Relaxed structures from a DFT study of these cases:
- bis(ethylbenzene)molybdenum adsorbed on a full inhibitor layer of acetylacetone (enol) (bound by Hacac + NH2* → C5H7O2* + NH3; 3.4 per nm²) on amorphous Si3N4 with 4.3 NH2 and 4.3 NH per nm²
- the reaction [C5H7O2]* + Mo(PhEt)2 → [C5H7O2]Mo(PhEt)* + PhEt (Mo(PhEt)2 = bis(ethylbenzene)molybdenum) at a full inhibitor layer of acetylacetone (enol) (bound by Hacac + NH2* → C5H7O2* + NH3; 3.4 per nm²) on amorphous Si3N4 with 4.3 NH2 and 4.3 NH per nm²
- the reaction Mo(PhEt)2 → Mo(PhEt)* + PhEt (Mo(PhEt)2 = bis(ethylbenzene)molybdenum) at a full inhibitor layer of acetylacetone (enol) (bound by Hacac + NH2* → C5H7O2* + NH3; 3.4 per nm²) on amorphous Si3N4 with 4.3 NH2 and 4.3 NH per nm²
- bis(ethylbenzene)molybdenum adsorbed on a full inhibitor layer of acetylacetone (enol) (bound by Hacac + NH2* → C5H7O2* + NH3; 3.4 per nm²), less one molecule per cell, on amorphous Si3N4 with 4.3 NH2 and 4.3 NH per nm²
- the reaction [C5H7O2]* + Mo(PhEt)2 → [C5H7O2]Mo(PhEt)* + PhEt (Mo(PhEt)2 = bis(ethylbenzene)molybdenum) at a full inhibitor layer of acetylacetone (enol) (bound by Hacac + NH2* → C5H7O2* + NH3; 3.4 per nm²), less one molecule per cell, on amorphous Si3N4 with 4.3 NH2 and 4.3 NH per nm²
- the reaction Mo(PhEt)2 → Mo(PhEt)* + PhEt (Mo(PhEt)2 = bis(ethylbenzene)molybdenum) at a full inhibitor layer of acetylacetone (enol) (bound by Hacac + NH2* → C5H7O2* + NH3; 3.4 per nm²), less one molecule per cell, on amorphous Si3N4 with 4.3 NH2 and 4.3 NH per nm²

They can include metastable forms and reference structures, such as a clean host or a free molecule. Learned potentials proposed many of the starting structures, and made any amorphous part.

A slab (C36H68MoN42O8Si31), relaxed in r2SCAN+rVV10 with the first 39 atoms held:
186
Lattice="10.7284 0 0 0.5929 10.8538 0 0 0 32.5" pbc="T T F"
H 2.188 4.547 6
H 5.754 2.33 6.18
H 10.494 4.261 6.169
H 3.997 7.335 6.398
H 6.981 8.052 6.418
H 3.483 2.948 6.589
H 6.258 10.457 6.727
H 5.228 4.859 6.786
Si 1.007 4.577 6.898
H 1.956 8.568 7.009
H 10.335 1.802 7.179
N 3.734 6.919 7.282
Si 5.192 1.868 7.478
N 3.711 2.662 7.536
N 8.811 6.255 7.483
H 2.967 10.382 7.474
N 5.474 0.144 7.553
H 8.732 0.884 7.606
H 11.187 8.916 7.608
N 0.959 6.191 7.706
Si 7.428 7.49 7.714
N 8.138 0.096 7.828
Si 4.791 5.75 7.882
Si 2.231 7.385 7.867
N 10.335 8.554 8.019
N 1.193 3.546 8.275
Si 10.277 6.88 8.401
N 3.258 10.443 8.433
Si 10.619 2.415 8.501
N 6.178 6.616 8.522
Si 6.697 0.455 8.707
N 6.376 2.136 8.839
Si 2.889 3.427 8.774
Si 9.291 9.658 8.783
Si 8.696 4.95 8.914
N 7.897 8.588 8.904
N 9.094 3.269 8.985
N 3.942 4.813 9.137
N 2.371 7.853 9.543
N 0.549 1.135 9.546
Si 2.269 0.798 9.615
Si 3.49 9.264 9.637
Si 7.493 3.026 9.836
N 9.792 5.97 9.784
N 7.275 4.739 9.897
N 3.065 2.278 10.012
N 4.988 8.638 10.023
Si 6.647 8.92 10.045
Si 6.427 6.2 10.217
N 7.116 10.531 10.345
N 9.663 10.522 10.304
Si 3.931 5.095 10.826
N 3.438 10.57 10.807
Si 10.544 0.261 10.884
Si 1.971 7.072 11.108
N 7.045 7.587 11.098
N 5.015 6.288 11.245
N 2.315 5.34 11.327
N 7.769 2.431 11.444
Si 10.03 5.755 11.443
Si 8.448 10.35 11.502
Si 3.66 2.451 11.629
N 4.653 3.791 11.606
Si 4.712 7.952 11.637
N 0.986 9.686 11.615
N 11.112 7.056 11.733
N 10.516 4.108 11.759
N 3.043 7.989 12.144
N 4.754 1.27 12.199
N 10.5 1.364 12.238
Si 9.429 2.766 12.263
Si 1.409 4.228 12.339
N 8.981 8.865 12.343
Si 4.399 10.7 12.265
Si 10.66 8.573 12.415
Si 6.453 1.715 12.528
H 5.106 4.065 12.467
N 8.736 6.033 12.528
Si 7.948 7.52 12.517
N 2.22 2.709 12.615
N 5.292 9.274 12.614
N 7.433 0.389 12.906
Si 2.16 9.356 12.856
Si 1.264 1.369 13.216
H 8.542 5.293 13.199
N 2.952 10.836 13.311
H 5.342 9.083 13.618
O 6.26 2.855 13.735
H 7.762 10.647 13.681
N 9.035 3.256 13.84
H 3.561 6.056 13.836
O 1.14 4.862 13.888
O 7.066 7.603 13.938
N 0.88 8.784 13.871
H 3.767 4.312 14.12
H 9.754 3.748 14.363
H 8.612 2.574 14.45
H 6.182 5.214 14.541
C 3.413 5.25 14.559
H 1.006 8.071 14.578
O 0.665 1.595 14.746
O 5.544 0.251 14.89
H 9.387 0.276 14.878
C 1.977 5.097 14.897
H 9.408 8.6 14.896
C 6.242 3.135 15.032
H 9.441 6.842 15.106
O 4.532 8.062 15.13
C 7.497 7.732 15.202
C 6.569 4.559 15.323
H 7.656 4.678 15.345
H 3.254 1.166 15.403
H 3.996 5.464 15.447
C 8.962 7.768 15.442
C 8.944 0.393 15.867
C 1.221 1.31 15.948
H 8.544 1.409 15.94
H 2.751 2.788 15.869
C 5.623 0.869 15.954
C 5.976 2.264 16.047
H 8.704 10.555 15.991
C 2.634 1.729 16.106
O 9.948 4.772 16.078
C 5.174 7.798 16.146
C 1.567 5.122 16.194
C 6.616 7.794 16.233
H 6.179 4.867 16.291
H 9.173 7.912 16.5
C 0.267 4.767 16.727
C 0.533 0.682 16.942
H 2.352 5.273 16.924
C 9.928 0.173 16.963
H 6.009 2.696 17.04
H 2.987 1.554 17.12
H 5.149 10.262 17.072
C 5.335 0.148 17.248
H 7.05 7.794 17.226
H 3.375 7.512 17.279
C 4.45 7.449 17.426
H 0.843 7.837 17.383
H 6.835 10.479 17.569
H 4.718 6.438 17.749
H 1.088 0.511 17.86
H 5.034 0.826 18.046
O 10.123 10.35 17.962
H 0.488 3.207 18.114
C 0.27 4.28 18.153
H 4.755 8.116 18.237
H 9.489 6.848 18.342
C 0.732 7.761 18.463
H 10.017 4.413 18.603
H 1.029 4.769 18.764
H 2.546 8.912 18.883
H 8.592 2.669 18.965
C 10.241 7.281 18.992
C 1.662 8.446 19.299
H 6.702 1.131 19.412
C 8.716 1.836 19.645
Mo 10.478 9.373 19.666
C 7.658 0.962 19.893
H 10.791 2.228 20.052
C 9.944 1.58 20.245
H 6.511 9.813 20.222
C 10.019 7.336 20.409
C 1.475 8.447 20.731
C 8.373 10.72 20.748
H 9.106 6.937 20.834
C 10.104 0.51 21.132
C 7.168 9.887 21.095
H 2.884 9.976 21.171
C 11.057 7.805 21.256
H 7.488 8.87 21.336
C 9.601 10.509 21.444
H 3.454 8.356 21.491
C 2.577 9.011 21.591
H 0.297 0.427 21.694
H 5.428 0.622 22.037
H 10.866 7.862 22.322
H 9.613 9.896 22.338
C 6.384 10.474 22.273
H 5.525 9.848 22.524
C 2.253 9.166 23.07
H 1.365 9.78 23.231
H 7.018 10.552 23.159
H 2.073 8.198 23.54
H 3.084 9.639 23.597

A slab (C36H68MoN42O8Si31), relaxed in r2SCAN+rVV10 with the first 39 atoms held:
186
Lattice="10.7284 0 0 0.5929 10.8538 0 0 0 32.5" pbc="T T F"
H 2.188 4.547 6
H 5.754 2.33 6.18
H 10.494 4.261 6.169
H 3.997 7.335 6.398
H 6.981 8.052 6.418
H 3.483 2.948 6.589
H 6.258 10.457 6.727
H 5.228 4.859 6.786
Si 1.007 4.577 6.898
H 1.956 8.568 7.009
H 10.335 1.802 7.179
N 3.734 6.919 7.282
Si 5.192 1.868 7.478
N 3.711 2.662 7.536
N 8.811 6.255 7.483
H 2.967 10.382 7.474
N 5.474 0.144 7.553
H 8.732 0.884 7.606
H 11.187 8.916 7.608
N 0.959 6.191 7.706
Si 7.428 7.49 7.714
N 8.138 0.096 7.828
Si 4.791 5.75 7.882
Si 2.231 7.385 7.867
N 10.335 8.554 8.019
N 1.193 3.546 8.275
Si 10.277 6.88 8.401
N 3.258 10.443 8.433
Si 10.619 2.415 8.501
N 6.178 6.616 8.522
Si 6.697 0.455 8.707
N 6.376 2.136 8.839
Si 2.889 3.427 8.774
Si 9.291 9.658 8.783
Si 8.696 4.95 8.914
N 7.897 8.588 8.904
N 9.094 3.269 8.985
N 3.942 4.813 9.137
N 2.371 7.853 9.543
N 0.55 1.135 9.547
Si 2.27 0.799 9.614
Si 3.49 9.265 9.637
Si 7.494 3.025 9.837
N 9.791 5.97 9.786
N 7.275 4.739 9.897
N 3.072 2.275 10.007
N 4.99 8.641 10.019
Si 6.648 8.922 10.045
Si 6.427 6.2 10.217
N 7.119 10.532 10.349
N 9.665 10.516 10.304
Si 3.93 5.098 10.825
N 3.436 10.569 10.807
Si 10.546 0.258 10.884
Si 1.966 7.075 11.106
N 7.044 7.588 11.1
N 5.014 6.291 11.245
N 2.312 5.344 11.322
N 7.768 2.43 11.444
Si 10.022 5.752 11.447
Si 8.454 10.346 11.506
Si 3.666 2.452 11.624
N 4.654 3.794 11.606
Si 4.713 7.955 11.632
N 0.983 9.682 11.619
N 11.109 7.052 11.74
N 10.504 4.104 11.766
N 3.042 7.995 12.138
N 4.757 1.268 12.198
N 10.503 1.357 12.24
Si 9.425 2.755 12.275
Si 1.403 4.231 12.329
Si 4.4 10.7 12.264
Si 10.66 8.569 12.423
N 8.981 8.861 12.35
Si 6.46 1.708 12.532
H 5.126 4.056 12.46
N 8.725 6.031 12.532
Si 7.942 7.522 12.522
N 2.218 2.717 12.592
N 5.291 9.273 12.612
N 7.453 0.39 12.91
Si 2.161 9.362 12.856
Si 1.267 1.377 13.203
H 8.532 5.293 13.205
N 2.953 10.841 13.309
H 5.348 9.095 13.619
O 6.252 2.836 13.744
H 7.788 10.657 13.694
N 9.028 3.214 13.857
H 3.727 4.719 13.924
O 1.119 4.875 13.875
H 3.413 6.456 13.882
O 7.056 7.612 13.946
N 0.889 8.774 13.875
H 9.722 3.733 14.39
H 8.61 2.525 14.465
C 3.331 5.559 14.501
H 6.159 5.166 14.591
H 1.02 8.055 14.575
O 0.707 1.637 14.74
O 5.562 0.198 14.855
C 1.912 5.3 14.852
H 9.46 6.9 14.945
H 9.373 8.666 15.015
H 3.382 1.623 15.15
C 6.256 3.085 15.05
H 2.82 3.265 15.122
C 7.496 7.712 15.208
O 4.544 8.205 15.209
C 6.559 4.509 15.365
H 7.644 4.653 15.391
H 3.933 5.693 15.393
C 8.964 7.743 15.433
C 2.794 2.355 15.709
H 9.088 0.88 15.806
H 10.775 10.375 15.779
C 5.484 0.843 15.902
C 1.416 1.844 15.874
C 5.975 2.195 16.044
O 9.915 4.804 15.978
C 1.463 5.456 16.132
C 5.186 7.865 16.201
H 6.159 4.798 16.335
C 6.629 7.772 16.252
C 9.59 0.153 16.449
H 9.195 7.718 16.497
H 3.264 2.539 16.672
C 10.894 5.1 16.664
H 3.726 0.044 16.759
H 2.211 5.767 16.849
H 5.958 2.619 17.04
H 9.436 10.406 16.971
C 4.755 0.234 17.074
C 0.902 1.565 17.103
H 7.077 7.709 17.237
H 5.789 10.12 17.299
H 3.409 7.695 17.392
C 10.459 0.834 17.457
C 4.477 7.519 17.489
H 4.657 6.469 17.745
H 1.1 8.301 17.789
H 1.516 1.858 17.946
H 4.761 0.85 17.971
C 10.771 5.058 18.169
H 4.864 8.11 18.324
H 7.434 9.732 18.337
H 2.915 9.919 18.264
H 10.894 4.016 18.484
H 9.767 5.366 18.46
H 7.194 1.349 18.571
O 10.199 0.712 18.695
H 0.791 5.663 18.681
C 1.181 8.756 18.774
C 2.198 9.664 19.034
C 7.706 10.163 19.29
C 7.237 0.714 19.452
H 2.89 1.083 19.638
H 10.266 7.613 19.571
C 10.969 8.416 19.755
Mo 9.709 10.53 20.048
H 4.988 10.013 20.235
H 7.817 8.241 20.332
C 2.239 10.326 20.271
C 7.912 9.317 20.432
C 2.708 0.496 20.545
C 7.72 1.266 20.668
H 7.935 2.327 20.739
C 4.612 10.701 20.995
C 11.057 8.987 21.057
H 4.798 0.592 21.171
H 2.356 1.193 21.31
C 1.305 10.001 21.254
C 8.248 9.887 21.685
C 7.983 0.41 21.799
H 10.574 8.515 21.902
H 4.465 10.13 21.914
H 1.379 10.477 22.226
H 8.452 9.234 22.528
H 9.046 1.858 22.939
C 8.388 1.002 23.116
H 6.588 2.183 23.398
H 8.971 0.266 23.68
C 7.177 1.441 23.942
H 6.525 0.591 24.151
H 7.482 1.88 24.893

A slab (C36H68MoN42O8Si31), relaxed in r2SCAN+rVV10 with the first 39 atoms held:
186
Lattice="10.7284 0 0 0.5929 10.8538 0 0 0 32.5" pbc="T T F"
H 2.188 4.547 6
H 5.754 2.33 6.18
H 10.494 4.261 6.169
H 3.997 7.335 6.398
H 6.981 8.052 6.418
H 3.483 2.948 6.589
H 6.258 10.457 6.727
H 5.228 4.859 6.786
Si 1.007 4.577 6.898
H 1.956 8.568 7.009
H 10.335 1.802 7.179
N 3.734 6.919 7.282
Si 5.192 1.868 7.478
N 3.711 2.662 7.536
N 8.811 6.255 7.483
H 2.967 10.382 7.474
N 5.474 0.144 7.553
H 8.732 0.884 7.606
H 11.187 8.916 7.608
N 0.959 6.191 7.706
Si 7.428 7.49 7.714
N 8.138 0.096 7.828
Si 4.791 5.75 7.882
Si 2.231 7.385 7.867
N 10.335 8.554 8.019
N 1.193 3.546 8.275
Si 10.277 6.88 8.401
N 3.258 10.443 8.433
Si 10.619 2.415 8.501
N 6.178 6.616 8.522
Si 6.697 0.455 8.707
N 6.376 2.136 8.839
Si 2.889 3.427 8.774
Si 9.291 9.658 8.783
Si 8.696 4.95 8.914
N 7.897 8.588 8.904
N 9.094 3.269 8.985
N 3.942 4.813 9.137
N 2.371 7.853 9.543
Si 2.265 0.798 9.61
N 0.544 1.134 9.553
Si 3.489 9.263 9.634
Si 7.497 3.026 9.838
N 9.793 5.967 9.788
N 7.276 4.738 9.897
N 3.073 2.272 10.002
N 4.988 8.638 10.016
Si 6.646 8.919 10.043
Si 6.427 6.2 10.215
N 7.115 10.531 10.348
N 9.66 10.514 10.316
Si 3.929 5.102 10.824
N 3.433 10.571 10.798
Si 10.546 0.252 10.894
Si 1.963 7.079 11.111
N 7.054 7.584 11.087
N 5.015 6.293 11.244
N 2.312 5.346 11.325
N 7.779 2.434 11.449
Si 10.022 5.756 11.453
Si 8.442 10.344 11.515
Si 3.668 2.455 11.615
N 4.658 3.796 11.596
Si 4.704 7.956 11.632
N 0.981 9.677 11.63
N 11.104 7.057 11.744
N 10.508 4.111 11.786
N 3.04 7.992 12.142
N 4.757 1.272 12.198
Si 4.397 10.703 12.246
N 10.511 1.357 12.253
Si 9.438 2.759 12.289
Si 1.414 4.233 12.343
Si 10.652 8.571 12.439
N 8.967 8.864 12.374
Si 6.459 1.725 12.52
H 5.086 4.066 12.472
N 8.723 6.036 12.541
Si 7.925 7.521 12.524
N 2.229 2.715 12.587
N 5.301 9.286 12.59
N 7.423 0.392 12.918
Si 2.16 9.351 12.873
Si 1.29 1.375 13.199
H 8.533 5.299 13.214
N 2.961 10.835 13.296
H 5.312 9.084 13.592
O 6.216 2.844 13.729
H 7.745 10.662 13.701
H 3.643 5.976 13.786
N 9.053 3.184 13.886
O 1.164 4.856 13.894
O 6.965 7.595 13.9
N 0.876 8.786 13.886
H 3.752 4.252 14.218
H 6.235 5.229 14.344
H 9.739 3.71 14.426
H 8.658 2.47 14.483
C 3.438 5.24 14.568
H 0.988 8.121 14.641
O 0.83 1.634 14.774
H 9.491 0.086 14.855
C 1.988 5.195 14.881
C 6.366 3.198 14.996
O 4.348 8.159 14.982
H 9.242 8.568 15.025
H 3.518 1.739 15.123
H 9.234 6.808 15.09
O 5.736 0.263 15.156
C 6.602 4.654 15.193
C 7.311 7.722 15.188
H 7.678 4.828 15.294
H 4.014 5.506 15.448
C 8.761 7.705 15.494
C 1.577 1.188 15.818
C 9.407 0.152 15.943
C 2.882 1.874 16.002
O 9.984 4.839 16.044
C 6.051 0.952 16.128
C 6.323 2.367 16.073
H 2.71 2.946 16.135
H 6.129 5.01 16.106
C 1.535 5.488 16.131
C 4.951 8.055 16.05
H 9.356 1.213 16.197
C 6.38 7.864 16.172
H 9.096 10.494 16.269
C 1.144 0.203 16.629
C 10.911 5.386 16.645
H 8.953 7.76 16.562
C 11.191 10.359 16.597
H 2.286 5.838 16.829
H 3.405 1.486 16.874
H 6.481 2.862 17.023
H 6.781 7.871 17.18
H 3.125 8.269 17.162
O 11.077 9.271 17.163
C 4.191 8.151 17.354
H 6.749 10.12 17.447
H 2.423 10.712 17.394
C 6.129 0.351 17.515
H 8.672 2.731 17.789
H 0.4 2.351 17.862
H 10.865 7.095 17.921
H 4.553 9.008 17.931
C 10.691 6.017 17.995
H 4.371 7.266 17.972
H 5.244 0.649 18.088
H 7.002 0.722 18.059
H 7.219 5.107 18.164
H 9.68 5.819 18.344
C 10.615 2.714 18.744
C 9.217 2.919 18.709
H 0.676 5.622 18.723
H 9.112 9.951 18.9
H 5.694 5.22 19.061
H 6.552 2.891 19.205
C 6.768 5.041 19.157
H 0.781 9.762 19.333
H 2.322 0.449 19.796
C 7.047 3.674 19.787
H 7.193 5.844 19.765
H 2.924 9.539 19.83
C 0.612 2.983 19.929
C 8.52 3.386 19.853
C 9.495 10.284 19.858
H 1.685 2.828 19.958
C 10.881 10.168 20.114
Mo 9.681 1.507 20.45
C 3.092 10.433 20.433
H 6.977 0.067 20.647
H 4.14 10.431 20.74
H 6.622 3.629 20.793
C 8.632 10.825 20.841
C 9.26 3.659 21.035
C 10.662 3.459 21.076
C 0.707 10.603 21.344
C 2.177 10.469 21.651
H 8.739 4.013 21.919
H 0.482 3.66 21.99
C 8.574 0.385 22.086
H 2.328 9.555 22.24
C 9.965 0.28 22.33
H 1.871 0.446 22.303
H 7.923 0.803 22.845
H 10.371 0.618 23.277

A slab (C20H48N42O8Si31), relaxed in r2SCAN+rVV10 with the first 39 atoms held:
149
Lattice="10.7284 0 0 0.5929 10.8538 0 0 0 27.5" pbc="T T F"
H 2.188 4.547 6
H 5.754 2.33 6.18
H 10.494 4.261 6.169
H 3.997 7.335 6.398
H 6.981 8.052 6.417
H 3.483 2.948 6.589
H 6.258 10.457 6.727
H 5.228 4.859 6.786
Si 1.007 4.577 6.898
H 1.956 8.568 7.009
H 10.335 1.802 7.178
N 3.734 6.919 7.282
Si 5.192 1.868 7.478
N 3.711 2.662 7.536
N 8.811 6.255 7.483
H 2.967 10.382 7.474
N 5.474 0.144 7.553
H 8.732 0.884 7.605
H 11.187 8.916 7.608
N 0.959 6.191 7.706
Si 7.428 7.49 7.714
N 8.138 0.096 7.828
Si 4.791 5.75 7.882
Si 2.231 7.385 7.867
N 10.335 8.554 8.019
N 1.193 3.546 8.275
Si 10.277 6.88 8.401
N 3.258 10.443 8.433
Si 10.619 2.415 8.501
N 6.178 6.616 8.522
Si 6.697 0.455 8.707
N 6.376 2.136 8.839
Si 2.889 3.427 8.774
Si 9.291 9.658 8.783
Si 8.696 4.95 8.914
N 7.897 8.588 8.904
N 9.094 3.269 8.985
N 3.942 4.813 9.137
N 2.371 7.853 9.543
Si 2.265 0.799 9.611
N 0.544 1.134 9.552
Si 3.489 9.264 9.635
Si 7.496 3.025 9.838
N 9.793 5.967 9.788
N 7.276 4.738 9.897
N 3.071 2.273 10.003
N 4.987 8.638 10.015
Si 6.646 8.92 10.043
Si 6.427 6.2 10.215
N 7.116 10.531 10.348
N 9.661 10.513 10.316
Si 3.929 5.101 10.824
N 3.432 10.571 10.8
Si 10.546 0.251 10.894
Si 1.963 7.079 11.11
N 7.054 7.584 11.087
N 5.015 6.293 11.244
N 2.311 5.345 11.322
N 7.777 2.435 11.45
Si 10.023 5.756 11.452
Si 8.442 10.346 11.515
Si 3.667 2.454 11.617
N 4.657 3.796 11.598
Si 4.705 7.956 11.632
N 0.981 9.678 11.634
N 11.104 7.057 11.744
N 10.509 4.11 11.783
N 3.04 7.991 12.142
N 4.757 1.272 12.199
Si 4.397 10.703 12.249
N 10.511 1.357 12.251
Si 9.437 2.758 12.285
Si 1.415 4.23 12.337
Si 10.652 8.57 12.439
N 8.967 8.864 12.375
Si 6.457 1.726 12.526
H 5.087 4.065 12.472
N 8.726 6.035 12.541
Si 7.926 7.519 12.522
N 2.227 2.711 12.591
N 5.302 9.286 12.588
N 7.423 0.394 12.919
Si 2.16 9.349 12.876
Si 1.287 1.372 13.204
H 8.528 5.295 13.207
N 2.961 10.833 13.302
H 5.321 9.086 13.59
O 6.211 2.847 13.737
H 7.746 10.66 13.7
H 3.656 5.982 13.761
N 9.052 3.185 13.881
O 1.171 4.859 13.888
O 6.968 7.589 13.899
N 0.877 8.781 13.889
H 3.757 4.259 14.198
H 9.746 3.704 14.418
H 6.237 5.221 14.404
H 8.663 2.467 14.477
C 3.45 5.25 14.546
H 0.995 8.099 14.627
O 0.801 1.621 14.772
H 9.523 0.087 14.869
C 2.001 5.209 14.864
C 6.383 3.178 15.01
O 4.35 8.145 14.965
H 9.25 8.538 15.015
O 5.691 0.26 15.12
H 3.478 1.699 15.14
H 9.226 6.779 15.109
C 6.628 4.629 15.231
C 7.31 7.711 15.188
H 7.706 4.8 15.302
H 4.03 5.515 15.423
C 8.761 7.688 15.499
C 9.353 0.161 15.945
C 1.523 1.226 15.852
C 2.842 1.893 16.008
O 10.016 4.803 16.042
C 4.946 8.046 16.038
C 6.035 0.921 16.101
C 6.348 2.328 16.072
H 2.692 2.973 16.084
C 1.552 5.506 16.115
H 9.234 1.222 16.179
H 6.183 4.967 16.164
C 6.375 7.851 16.168
H 9.046 10.465 16.212
C 10.94 5.356 16.641
H 8.952 7.761 16.566
C 1.062 0.304 16.722
C 11.112 10.443 16.706
H 2.302 5.863 16.809
H 3.354 1.543 16.902
H 6.542 2.796 17.03
H 3.116 8.297 17.134
H 6.77 7.856 17.176
C 4.176 8.148 17.335
O 10.983 9.416 17.369
H 6.7 10.062 17.384
H 1.73 0.009 17.522
C 6.093 0.29 17.475
H 4.323 7.248 17.94
H 4.553 8.985 17.929
H 5.208 0.589 18.045
H 6.965 0.633 18.034
C 10.724 5.928 18.021
H 10.885 7.01 18
H 9.714 5.709 18.36
H 0.72 5.511 18.725

A slab (C20H48N42O8Si31), relaxed in r2SCAN+rVV10 with the first 39 atoms held:
149
Lattice="10.7284 0 0 0.5929 10.8538 0 0 0 27.5" pbc="T T F"
H 2.188 4.547 6
H 5.754 2.33 6.18
H 10.494 4.261 6.169
H 3.997 7.335 6.398
H 6.981 8.052 6.417
H 3.483 2.948 6.589
H 6.258 10.457 6.727
H 5.228 4.859 6.786
Si 1.007 4.577 6.898
H 1.956 8.568 7.009
H 10.335 1.802 7.178
N 3.734 6.919 7.282
Si 5.192 1.868 7.478
N 3.711 2.662 7.536
N 8.811 6.255 7.483
H 2.967 10.382 7.474
N 5.474 0.144 7.553
H 8.732 0.884 7.605
H 11.187 8.916 7.608
N 0.959 6.191 7.706
Si 7.428 7.49 7.714
N 8.138 0.096 7.828
Si 4.791 5.75 7.882
Si 2.231 7.385 7.867
N 10.335 8.554 8.019
N 1.193 3.546 8.275
Si 10.277 6.88 8.401
N 3.258 10.443 8.433
Si 10.619 2.415 8.501
N 6.178 6.616 8.522
Si 6.697 0.455 8.707
N 6.376 2.136 8.839
Si 2.889 3.427 8.774
Si 9.291 9.658 8.783
Si 8.696 4.95 8.914
N 7.897 8.588 8.904
N 9.094 3.269 8.985
N 3.942 4.813 9.137
N 2.371 7.853 9.543
Si 2.266 0.799 9.611
N 0.545 1.133 9.55
Si 3.489 9.264 9.635
Si 7.496 3.026 9.838
N 9.793 5.967 9.787
N 7.275 4.739 9.896
N 3.071 2.273 10.003
N 4.988 8.639 10.015
Si 6.646 8.92 10.043
Si 6.427 6.2 10.215
N 7.115 10.532 10.348
N 9.661 10.513 10.315
Si 3.931 5.1 10.824
N 3.431 10.571 10.801
Si 10.547 0.252 10.893
Si 1.964 7.078 11.111
N 7.054 7.585 11.088
N 5.016 6.292 11.245
N 2.313 5.344 11.324
N 7.777 2.435 11.448
Si 10.023 5.755 11.451
Si 8.443 10.347 11.514
Si 3.668 2.453 11.618
N 4.659 3.794 11.597
Si 4.706 7.955 11.631
N 0.983 9.677 11.629
N 11.105 7.056 11.744
N 10.51 4.109 11.782
N 3.042 7.991 12.143
N 4.758 1.271 12.197
N 10.511 1.357 12.25
Si 9.437 2.758 12.284
Si 1.415 4.229 12.339
Si 4.399 10.702 12.251
Si 10.654 8.57 12.437
N 8.97 8.865 12.373
Si 6.456 1.726 12.526
H 5.086 4.064 12.472
N 8.724 6.034 12.538
Si 7.928 7.52 12.522
N 2.229 2.712 12.592
N 5.302 9.284 12.591
N 7.425 0.394 12.918
Si 2.16 9.351 12.874
Si 1.286 1.372 13.204
H 8.533 5.295 13.21
N 2.962 10.834 13.301
H 5.318 9.082 13.593
O 6.212 2.849 13.736
H 7.752 10.66 13.701
H 3.637 6.017 13.774
N 9.051 3.189 13.879
O 1.165 4.853 13.891
O 6.979 7.595 13.904
N 0.878 8.783 13.886
H 3.757 4.291 14.194
H 9.748 3.699 14.42
H 6.234 5.224 14.397
H 8.651 2.476 14.473
C 3.438 5.275 14.551
H 0.994 8.11 14.633
O 0.796 1.619 14.77
H 9.522 0.09 14.866
C 1.99 5.216 14.868
C 6.373 3.182 15.009
O 4.379 8.164 14.993
H 9.283 8.518 15.009
O 5.686 0.266 15.112
H 3.469 1.706 15.138
H 9.242 6.759 15.093
C 6.618 4.634 15.229
C 7.335 7.709 15.19
H 7.695 4.806 15.309
H 4.015 5.535 15.432
C 8.788 7.67 15.49
C 9.348 0.154 15.943
C 1.516 1.227 15.851
C 2.834 1.897 16.007
C 6.019 0.926 16.098
C 6.329 2.334 16.072
H 2.682 2.978 16.084
O 10.011 4.77 16.054
C 1.536 5.509 16.119
C 4.979 8.037 16.06
H 9.222 1.213 16.184
H 6.164 4.974 16.158
C 6.41 7.848 16.179
H 9.044 10.451 16.205
C 10.927 5.341 16.647
H 8.986 7.737 16.557
C 1.056 0.305 16.722
C 11.109 10.439 16.704
H 2.281 5.881 16.811
H 3.349 1.547 16.899
H 6.513 2.803 17.032
H 6.814 7.846 17.185
H 3.164 8.318 17.172
C 4.21 8.082 17.361
O 10.984 9.409 17.362
H 6.629 10.067 17.383
H 1.724 0.016 17.525
C 6.07 0.294 17.471
H 4.287 7.116 17.872
H 6.968 0.6 18.012
C 10.706 5.911 18.027
H 10.904 6.987 18.023
H 4.64 8.822 18.041
H 5.211 0.635 18.058
H 9.684 5.719 18.349
H 0.675 5.46 18.738
